Relaxed structures: Bi(0001) on MgCO3(10−14) (calcite structure)

The metal film is strained to fit the substrate, and the learned potential PET-MAD placed it. DFT then relaxed the substrate's upper half and the film's two nearest planes, with the rest of the film rigid.

The strained film alone (42 Bi atoms), relaxed in r2SCAN+rVV10:
42
Lattice="-2.4803 3.9045 0 -24.5856 -15.6179 0 0 0 33.2412" pbc="T T F"
Bi -22.159 -11.871 17.9
Bi -4.222 -1.137 17.941
Bi -2.095 3.21 17.93
Bi -20.072 -7.431 17.972
Bi -15.537 -6.885 17.987
Bi -8.804 -1.736 17.997
Bi -10.948 -6.233 18.059
Bi -24.528 -10.699 19.459
Bi -20.016 -10.215 19.488
Bi -15.445 -9.64 19.528
Bi -13.39 -5.135 19.547
Bi -8.728 -4.491 19.532
Bi -6.613 0.025 19.487
Bi -2.007 0.475 19.486
Bi -24.615 -13.41 21.86
Bi -22.52 -8.948 21.86
Bi -17.945 -8.39 21.86
Bi -13.37 -7.832 21.86
Bi -11.275 -3.37 21.86
Bi -6.7 -2.812 21.86
Bi -4.605 1.65 21.86
Bi -22.392 -11.737 23.473
Bi -17.816 -11.179 23.473
Bi -15.722 -6.717 23.473
Bi -11.146 -6.159 23.473
Bi -9.051 -1.697 23.473
Bi -4.476 -1.139 23.473
Bi -2.381 3.323 23.473
Bi -24.744 -10.621 25.871
Bi -20.168 -10.064 25.871
Bi -15.593 -9.506 25.871
Bi -13.498 -5.044 25.871
Bi -8.923 -4.486 25.871
Bi -6.828 -0.024 25.871
Bi -2.253 0.534 25.871
Bi -24.615 -13.41 27.484
Bi -22.52 -8.948 27.484
Bi -17.945 -8.39 27.484
Bi -13.37 -7.832 27.484
Bi -11.275 -3.37 27.484
Bi -6.7 -2.812 27.484
Bi -4.605 1.65 27.484

The substrate's slab alone (32 C, 32 Mg and 96 O atoms), relaxed in r2SCAN+rVV10:
160
Lattice="-2.4803 3.9045 0 -24.5856 -15.6179 0 0 0 33.2412" pbc="T T F"
O -23.52 -11.353 5.5
O -19.681 -10.607 5.5
O -17.373 -7.448 5.5
O -13.534 -6.702 5.5
O -11.227 -3.544 5.5
O -7.388 -2.798 5.5
O -5.081 0.361 5.5
O -1.242 1.107 5.5
O -21.759 -12.576 6.12
O -26.185 -12.398 6.12
O -15.613 -8.671 6.12
O -20.039 -8.493 6.12
O -9.466 -4.767 6.12
O -13.892 -4.589 6.12
O -3.32 -0.862 6.12
O -7.746 -0.684 6.12
C -25.495 -13.501 6.169
C -22.464 -11.482 6.169
C -19.348 -9.597 6.169
C -16.318 -7.577 6.169
C -13.202 -5.692 6.169
C -10.171 -3.673 6.169
C -7.056 -1.788 6.169
C -4.025 0.232 6.169
Mg -19.664 -12.449 6.333
Mg -25.18 -10.555 6.333
Mg -13.518 -8.545 6.333
Mg -19.034 -6.651 6.333
Mg -7.371 -4.64 6.333
Mg -12.888 -2.746 6.333
Mg -1.225 -0.736 6.333
Mg -6.741 1.158 6.333
O -24.446 -13.537 6.952
O -22.051 -10.517 6.953
O -18.299 -9.633 6.952
O -15.904 -6.612 6.953
O -12.153 -5.728 6.952
O -9.758 -2.708 6.953
O -6.007 -1.824 6.952
O -3.612 1.197 6.953
O -19.741 -11.766 8.246
O -24.594 -10.917 8.247
O -13.595 -7.862 8.246
O -18.448 -7.012 8.247
O -7.448 -3.957 8.246
O -12.302 -3.108 8.247
O -1.302 -0.053 8.246
O -6.155 0.797 8.247
Mg -24.543 -12.867 8.938
Mg -21.484 -10.891 8.938
Mg -18.396 -8.962 8.938
Mg -15.338 -6.986 8.938
Mg -12.25 -5.058 8.938
Mg -9.191 -3.082 8.938
Mg -6.103 -1.153 8.938
Mg -3.045 0.823 8.938
O -22.449 -12.744 8.958
C -18.691 -11.869 8.981
C -24.241 -9.923 8.982
O -20.484 -9.048 8.958
O -16.303 -8.84 8.958
C -12.545 -7.965 8.981
C -18.094 -6.018 8.982
O -14.338 -5.144 8.958
O -10.156 -4.935 8.958
C -6.398 -4.06 8.981
C -11.948 -2.114 8.982
O -8.191 -1.239 8.958
O -4.01 -1.031 8.958
C -0.252 -0.156 8.981
C -5.802 1.791 8.982
O -2.045 2.665 8.958
O -24.483 -14.792 9.723
O -18.337 -10.888 9.723
O -23.202 -10.02 9.723
O -12.191 -6.983 9.723
O -17.055 -6.115 9.723
O -6.044 -3.079 9.723
O -10.909 -2.211 9.723
O -4.763 1.694 9.723
O -24.623 -12.153 10.908
O -20.873 -11.268 10.908
O -18.477 -8.248 10.908
O -14.726 -7.363 10.908
O -12.33 -4.344 10.908
O -8.58 -3.459 10.908
O -6.184 -0.439 10.908
O -2.433 0.446 10.908
O -22.9 -13.326 11.691
Mg -20.808 -13.197 11.707
C -23.59 -12.245 11.659
Mg -26.343 -11.274 11.707
C -20.516 -10.293 11.659
O -16.753 -9.422 11.691
Mg -14.662 -9.293 11.707
O -21.202 -9.209 11.692
C -17.444 -8.34 11.659
Mg -20.197 -7.37 11.707
C -14.37 -6.389 11.659
O -10.607 -5.517 11.691
Mg -8.515 -5.389 11.707
O -15.056 -5.304 11.692
C -11.297 -4.436 11.659
Mg -14.05 -3.465 11.707
C -8.224 -2.484 11.659
O -4.46 -1.613 11.691
Mg -2.369 -1.484 11.707
O -8.909 -1.4 11.692
C -5.151 -0.531 11.659
Mg -7.904 0.439 11.707
C -2.077 1.42 11.659
O -2.763 2.505 11.692
O -23.244 -11.25 12.395
O -19.469 -10.403 12.395
O -17.098 -7.345 12.395
O -13.322 -6.499 12.395
O -10.951 -3.441 12.395
O -7.176 -2.595 12.395
O -4.805 0.464 12.395
O -1.03 1.31 12.395
O -20.909 -12.531 13.69
O -25.783 -11.649 13.69
O -14.762 -8.627 13.69
O -19.636 -7.744 13.69
O -8.616 -4.723 13.69
O -13.49 -3.84 13.69
O -2.47 -0.818 13.69
O -7.344 0.065 13.69
Mg -25.692 -13.623 14.308
Mg -22.657 -11.61 14.308
Mg -19.546 -9.718 14.308
Mg -16.511 -7.706 14.308
Mg -13.399 -5.814 14.308
Mg -10.364 -3.801 14.308
Mg -7.253 -1.909 14.308
Mg -4.218 0.103 14.308
O -23.597 -13.495 14.523
C -19.861 -12.569 14.474
C -25.371 -10.684 14.474
O -21.652 -9.768 14.523
O -17.451 -9.591 14.523
C -13.714 -8.664 14.474
C -19.225 -6.78 14.474
O -15.505 -5.864 14.523
O -11.305 -5.687 14.523
C -7.568 -4.76 14.474
C -13.079 -2.875 14.474
O -9.359 -1.959 14.523
O -5.158 -1.782 14.523
C -1.422 -0.855 14.474
C -6.932 1.029 14.474
O -3.212 1.945 14.523
O -19.529 -11.56 15.145
O -24.317 -10.813 15.144
O -13.382 -7.655 15.144
O -18.171 -6.908 15.144
O -7.236 -3.751 15.145
O -12.024 -3.004 15.144
O -1.09 0.154 15.145
O -5.878 0.901 15.144

The strained film alone (42 Bi atoms), relaxed in r2SCAN+rVV10:
42
Lattice="-2.4803 3.9045 0 -24.5856 -15.6179 0 0 0 33.2412" pbc="T T F"
Bi -22.171 -11.85 17.119
Bi -20.076 -7.387 17.119
Bi -15.501 -6.83 17.119
Bi -10.926 -6.272 17.119
Bi -8.831 -1.81 17.119
Bi -4.256 -1.252 17.119
Bi -2.161 3.21 17.119
Bi -24.575 -10.703 18.649
Bi -20 -10.145 18.649
Bi -15.424 -9.588 18.649
Bi -13.329 -5.125 18.649
Bi -8.754 -4.568 18.649
Bi -6.659 -0.105 18.649
Bi -2.084 0.452 18.649
Bi -24.61 -13.426 20.991
Bi -22.515 -8.964 20.991
Bi -17.94 -8.406 20.991
Bi -13.364 -7.848 20.991
Bi -11.269 -3.386 20.991
Bi -6.694 -2.828 20.991
Bi -4.599 1.634 20.991
Bi -22.386 -11.753 22.604
Bi -17.811 -11.195 22.604
Bi -15.716 -6.733 22.604
Bi -11.141 -6.175 22.604
Bi -9.046 -1.713 22.604
Bi -4.471 -1.155 22.604
Bi -2.376 3.307 22.604
Bi -24.738 -10.637 25.002
Bi -20.163 -10.079 25.002
Bi -15.588 -9.522 25.002
Bi -13.493 -5.059 25.002
Bi -8.918 -4.502 25.002
Bi -6.823 -0.039 25.002
Bi -2.247 0.518 25.002
Bi -24.61 -13.426 26.615
Bi -22.515 -8.964 26.615
Bi -17.94 -8.406 26.615
Bi -13.364 -7.848 26.615
Bi -11.269 -3.386 26.615
Bi -6.694 -2.828 26.615
Bi -4.599 1.634 26.615
